Relaxed structures: Pnma Ca2SiO4(100) on Pnna GeAsSe(001)

3 cells of Ca2SiO4(100) on 2 of GeAsSe(001), with [001] along [100]; the film is strained by +0.7% and +0.4% in the plane and −0.5% along its normal. The learned potential PET-MAD placed the film on the substrate, for up to three pairs of terminations. DFT then relaxed up to 6 Å on each side of the interface, with the rest of the substrate held and the rest of the film rigid, and the same atoms of each slab alone.

The interface (32 As, 48 Ca, 32 Ge, 96 O, 32 Se and 24 Si atoms), relaxed in r2SCAN+rVV10:
264
Lattice="5.0911 0 0 0 20.3777 0 0 0 57.6" pbc="T T F"
Se 4.739 1.583 6.593
Se 2.9 8.609 6.591
Se 4.739 11.772 6.593
Se 2.9 18.798 6.591
As 2.148 4.232 6.869
As 0.402 5.965 6.868
As 2.148 14.42 6.869
As 0.402 16.154 6.868
Ge 3.823 0 8.075
Ge 3.823 10.189 8.075
Ge 1.03 2.556 8.267
Ge 1.521 7.64 8.269
Ge 1.03 12.745 8.267
Ge 1.521 17.829 8.269
Ge 3.821 5.096 8.472
Ge 3.821 15.285 8.472
As 2.145 0.879 9.668
As 0.406 9.315 9.673
As 2.145 11.068 9.668
As 0.406 19.503 9.673
Se 4.718 3.491 9.947
Se 2.925 6.698 9.947
Se 4.718 13.68 9.947
Se 2.925 16.887 9.947
Se 2.181 3.502 12.57
Se 0.365 6.687 12.57
Se 2.181 13.691 12.57
Se 0.365 16.875 12.57
As 4.691 0.873 12.805
As 2.945 9.316 12.805
As 4.691 11.062 12.805
As 2.945 19.505 12.805
Ge 1.273 5.094 14.056
Ge 1.273 15.283 14.056
Ge 3.595 2.547 14.232
Ge 4.041 7.642 14.232
Ge 3.595 12.736 14.232
Ge 4.041 17.831 14.232
Ge 1.273 0 14.407
Ge 1.273 10.189 14.407
As 4.691 4.222 15.658
As 2.945 5.967 15.658
As 4.691 14.411 15.658
As 2.945 16.156 15.658
Se 2.181 1.592 15.893
Se 0.365 8.597 15.893
Se 2.181 11.781 15.893
Se 0.365 18.785 15.893
Se 4.726 1.592 18.492
Se 2.91 8.597 18.492
Se 4.726 11.781 18.492
Se 2.91 18.785 18.492
As 2.146 4.222 18.727
As 0.4 5.967 18.727
As 2.146 14.411 18.727
As 0.4 16.156 18.727
Ge 3.818 0 19.978
Ge 3.818 10.189 19.978
Ge 1.05 2.547 20.153
Ge 1.496 7.642 20.153
Ge 1.05 12.736 20.153
Ge 1.496 17.831 20.153
Ge 3.818 5.094 20.329
Ge 3.818 15.283 20.329
As 2.146 0.873 21.58
As 0.4 9.316 21.58
As 2.146 11.062 21.58
As 0.4 19.505 21.58
Se 4.726 3.502 21.814
Se 2.91 6.687 21.814
Se 4.726 13.691 21.814
Se 2.91 16.875 21.814
Se 2.129 3.459 24.437
Se 0.379 16.789 24.413
Se 0.341 6.727 24.468
Se 2.195 13.585 24.593
As 2.956 19.486 24.637
As 4.701 0.857 24.661
As 2.994 9.325 24.76
As 4.721 11.078 24.818
Ge 1.339 5.138 25.894
Ge 1.202 15.221 25.974
Ge 4.045 17.791 26.034
Ge 3.556 2.498 26.086
Ge 4.039 7.623 26.185
Ge 3.616 12.712 26.293
Ge 1.304 20.372 26.262
Ge 1.329 10.171 26.36
As 4.685 4.231 27.385
As 2.921 16.168 27.492
As 2.932 5.949 27.632
As 4.676 14.441 27.688
Se 0.339 18.77 27.704
Se 2.316 1.439 27.826
Se 0.471 8.514 27.821
Se 2.228 11.672 27.959
Ca 4.285 10.253 30.125
Ca 4.283 3.456 30.296
Ca 4.261 17.102 30.256
O 3.537 8.238 30.531
O 3.582 12.305 30.53
O 3.528 1.455 30.629
O 3.547 5.503 30.557
O 3.567 15.039 30.559
O 3.514 19.097 30.622
Si 4.107 0.08 31.321
Si 4.125 6.882 31.256
Si 4.147 13.667 31.264
O 0.634 6.876 31.443
O 0.616 0.086 31.517
O 0.654 13.669 31.459
O 0.512 10.272 31.844
O 0.558 3.484 31.922
O 0.541 17.059 31.899
Ca 1.947 5.248 32.335
Ca 1.945 8.531 32.291
Ca 1.955 12.011 32.294
Ca 1.956 15.304 32.326
Ca 1.941 1.722 32.37
Ca 1.937 18.816 32.352
O 3.393 0.081 32.827
O 3.414 6.89 32.762
O 3.421 13.652 32.761
O 3.299 3.496 33.26
O 3.287 10.271 33.254
O 3.294 17.05 33.26
Si 4.915 3.494 33.427
Si 4.908 10.272 33.37
Si 4.912 17.049 33.411
O 0.468 8.964 34.111
O 0.47 11.579 34.11
O 0.468 15.739 34.144
O 0.454 2.185 34.176
O 0.466 4.807 34.157
O 0.456 18.357 34.161
Ca 4.597 0.078 34.735
Ca 4.586 6.891 34.716
Ca 4.591 13.656 34.715
Ca 2.061 3.48 35.409
Ca 2.061 10.272 35.409
Ca 2.061 17.065 35.409
O 3.03 1.391 36.026
O 3.031 5.567 36.028
O 3.03 8.183 36.026
O 3.031 12.359 36.028
O 3.03 14.976 36.026
O 3.031 19.152 36.028
O 0.741 0.083 36.824
Si 2.368 0.083 36.771
O 0.741 6.876 36.824
Si 2.368 6.876 36.771
O 0.741 13.668 36.824
Si 2.368 13.668 36.771
O 0.96 3.48 37.404
O 0.96 10.272 37.404
O 0.96 17.065 37.404
Ca 4.544 1.781 37.845
Ca 4.545 5.178 37.846
Ca 4.544 8.574 37.845
Ca 4.545 11.971 37.846
Ca 4.544 15.367 37.845
Ca 4.545 18.763 37.846
O 3.038 0.084 38.287
O 3.038 6.876 38.287
O 3.038 13.669 38.287
Si 1.63 3.479 38.919
O 3.257 3.479 38.866
Si 1.63 10.272 38.919
O 3.257 10.272 38.866
Si 1.63 17.064 38.919
O 3.257 17.064 38.866
O 0.968 2.171 39.663
O 0.968 4.787 39.664
O 0.968 8.964 39.663
O 0.968 11.579 39.664
O 0.968 15.756 39.663
O 0.968 18.372 39.664
Ca 1.938 0.083 40.282
Ca 1.938 6.876 40.282
Ca 1.938 13.668 40.282
Ca 4.483 3.478 40.966
Ca 4.483 10.271 40.966
Ca 4.483 17.064 40.966
O 3.512 1.391 41.585
O 3.514 5.567 41.583
O 3.512 8.184 41.585
O 3.514 12.36 41.583
O 3.512 14.976 41.585
O 3.514 19.152 41.583
Si 4.175 0.083 42.329
Si 4.175 6.875 42.329
Si 4.175 13.668 42.329
O 0.712 0.083 42.381
O 0.712 6.876 42.381
O 0.712 13.668 42.381
O 0.492 3.479 42.961
O 0.492 10.271 42.961
O 0.492 17.064 42.961
Ca 1.999 1.781 43.405
Ca 1.999 5.176 43.4
Ca 1.999 8.573 43.405
Ca 1.999 11.969 43.4
Ca 1.999 15.366 43.405
Ca 1.999 18.761 43.4
O 3.505 0.082 43.844
O 3.505 6.874 43.844
O 3.505 13.667 43.844
O 3.286 3.479 44.424
O 3.286 10.272 44.424
O 3.286 17.064 44.424
Si 4.914 3.479 44.476
Si 4.914 10.272 44.476
Si 4.914 17.064 44.476
O 0.485 2.171 45.22
O 0.484 4.787 45.221
O 0.485 8.963 45.22
O 0.484 11.579 45.221
O 0.485 15.756 45.22
O 0.484 18.372 45.221
Ca 4.606 0.082 45.839
Ca 4.606 6.875 45.839
Ca 4.606 13.667 45.839
Ca 2.043 3.481 46.536
Ca 2.043 10.273 46.536
Ca 2.043 17.066 46.536
O 3.003 1.389 47.089
O 3.004 5.569 47.092
O 3.003 8.182 47.089
O 3.004 12.361 47.092
O 3.003 14.974 47.089
O 3.004 19.154 47.092
Si 2.358 0.083 47.83
Si 2.358 6.876 47.83
Si 2.358 13.668 47.83
O 0.742 0.084 47.976
O 0.742 6.876 47.976
O 0.742 13.669 47.976
O 0.844 3.48 48.453
O 0.844 10.273 48.453
O 0.844 17.065 48.453
Ca 4.481 1.84 48.904
Ca 4.482 5.12 48.907
Ca 4.481 8.632 48.904
Ca 4.482 11.913 48.907
Ca 4.481 15.425 48.904
Ca 4.482 18.705 48.907
O 3.071 0.084 49.349
O 3.071 6.877 49.349
O 3.071 13.67 49.349
O 3.157 3.478 49.736
O 3.157 10.271 49.736
O 3.157 17.064 49.736
Si 1.561 3.48 49.961
Si 1.561 10.272 49.961
Si 1.561 17.065 49.961
O 0.99 2.106 50.663
O 0.994 4.856 50.661
O 0.99 8.898 50.663
O 0.994 11.649 50.661
O 0.99 15.691 50.663
O 0.994 18.442 50.661
Ca 1.711 0.086 50.999
Ca 1.711 6.879 50.999
Ca 1.711 13.672 50.999

The strained slab of Pnma Ca2SiO4(100) alone (48 Ca, 96 O and 24 Si atoms), relaxed in r2SCAN+rVV10:
168
Lattice="5.0911 0 0 0 20.3777 0 0 0 34.56" pbc="T T F"
Ca 4.281 3.472 6.918
Ca 4.281 10.264 6.918
Ca 4.281 17.057 6.918
O 3.562 1.452 7.237
O 3.561 5.492 7.236
O 3.563 8.244 7.237
O 3.562 12.284 7.237
O 3.562 15.037 7.237
O 3.562 19.077 7.237
Si 4.133 0.075 7.937
Si 4.133 6.867 7.937
Si 4.133 13.661 7.938
O 0.64 0.075 8.154
O 0.64 6.868 8.153
O 0.64 13.66 8.153
O 0.555 3.472 8.55
O 0.555 17.057 8.55
O 0.555 10.264 8.55
Ca 1.961 1.714 8.992
Ca 1.961 5.23 8.992
Ca 1.961 8.506 8.992
Ca 1.961 12.022 8.992
Ca 1.961 15.299 8.992
Ca 1.961 18.815 8.992
O 3.416 0.075 9.445
O 3.416 6.868 9.445
O 3.416 13.66 9.445
O 3.311 3.472 9.913
O 3.312 10.264 9.913
O 3.312 17.057 9.912
Si 4.928 3.472 10.066
Si 4.928 10.264 10.066
Si 4.928 17.057 10.066
O 0.48 2.164 10.806
O 0.481 4.779 10.806
O 0.481 8.956 10.806
O 0.481 11.572 10.806
O 0.48 15.749 10.806
O 0.481 18.364 10.806
Ca 4.609 0.075 11.374
Ca 4.609 6.868 11.374
Ca 4.609 13.66 11.374
Ca 2.082 3.472 12.064
Ca 2.082 10.264 12.064
Ca 2.082 17.057 12.064
O 3.051 1.383 12.681
O 3.052 5.559 12.684
O 3.051 8.175 12.681
O 3.052 12.351 12.684
O 3.051 14.968 12.681
O 3.052 19.144 12.684
Si 2.389 0.075 13.427
Si 2.389 6.868 13.427
Si 2.389 13.66 13.427
O 0.762 0.075 13.479
O 0.762 6.868 13.479
O 0.762 13.66 13.479
O 0.981 3.472 14.06
O 0.981 10.264 14.06
O 0.981 17.057 14.06
Ca 4.565 1.774 14.5
Ca 4.566 5.17 14.502
Ca 4.565 8.566 14.5
Ca 4.566 11.963 14.502
Ca 4.565 15.359 14.5
Ca 4.566 18.755 14.502
O 3.059 0.076 14.942
O 3.059 6.868 14.942
O 3.059 13.661 14.942
O 3.279 3.471 15.522
O 3.279 10.264 15.522
O 3.279 17.057 15.522
Si 1.651 3.471 15.575
Si 1.651 10.264 15.575
Si 1.651 17.056 15.575
O 0.989 2.163 16.319
O 0.989 4.779 16.32
O 0.989 8.956 16.319
O 0.989 11.572 16.32
O 0.989 15.748 16.319
O 0.989 18.364 16.32
Ca 1.959 0.075 16.938
Ca 1.959 6.868 16.938
Ca 1.959 13.66 16.938
Ca 4.504 3.471 17.621
Ca 4.504 10.263 17.621
Ca 4.504 17.056 17.621
O 3.533 1.383 18.24
O 3.535 5.559 18.239
O 3.533 8.176 18.24
O 3.535 12.352 18.239
O 3.533 14.968 18.24
O 3.535 19.144 18.239
O 0.733 0.075 19.037
Si 4.197 0.075 18.984
O 0.733 6.868 19.037
Si 4.197 6.867 18.984
O 0.733 13.66 19.037
Si 4.197 13.66 18.984
O 0.514 3.471 19.617
O 0.514 10.264 19.617
O 0.514 17.056 19.617
Ca 2.02 1.773 20.06
Ca 2.02 5.168 20.056
Ca 2.02 8.565 20.06
Ca 2.02 11.961 20.056
Ca 2.02 15.358 20.06
Ca 2.02 18.753 20.056
O 3.527 0.074 20.499
O 3.527 6.867 20.499
O 3.527 13.659 20.499
O 3.307 3.471 21.08
Si 4.935 3.471 21.132
O 3.307 10.264 21.08
Si 4.935 10.264 21.132
O 3.307 17.056 21.08
Si 4.935 17.056 21.132
O 0.507 2.163 21.876
O 0.505 4.779 21.877
O 0.507 8.955 21.876
O 0.505 11.572 21.877
O 0.507 15.748 21.876
O 0.505 18.364 21.877
Ca 4.627 0.074 22.495
Ca 4.627 6.867 22.495
Ca 4.627 13.659 22.495
Ca 2.065 3.473 23.191
Ca 2.065 10.265 23.191
Ca 2.065 17.058 23.191
O 3.024 1.381 23.745
O 3.025 5.561 23.748
O 3.024 8.174 23.745
O 3.025 12.353 23.748
O 3.024 14.966 23.745
O 3.025 19.146 23.748
Si 2.379 0.075 24.485
Si 2.379 6.868 24.485
Si 2.379 13.66 24.485
O 0.763 0.076 24.631
O 0.763 6.868 24.631
O 0.763 13.661 24.631
O 0.865 3.472 25.109
O 0.865 10.265 25.109
O 0.865 17.057 25.109
Ca 4.503 1.832 25.559
Ca 4.503 5.112 25.563
Ca 4.503 8.624 25.559
Ca 4.503 11.905 25.563
Ca 4.503 15.417 25.559
Ca 4.503 18.698 25.563
O 3.093 0.076 26.004
O 3.093 6.869 26.004
O 3.093 13.662 26.004
O 3.178 3.47 26.392
O 3.178 10.263 26.392
O 3.178 17.056 26.392
Si 1.582 3.472 26.616
Si 1.582 10.264 26.616
Si 1.582 17.057 26.616
O 1.011 2.098 27.318
O 1.015 4.849 27.317
O 1.011 8.89 27.318
O 1.015 11.641 27.317
O 1.011 15.683 27.318
O 1.015 18.434 27.317
Ca 1.733 0.079 27.655
Ca 1.733 6.871 27.655
Ca 1.733 13.664 27.655
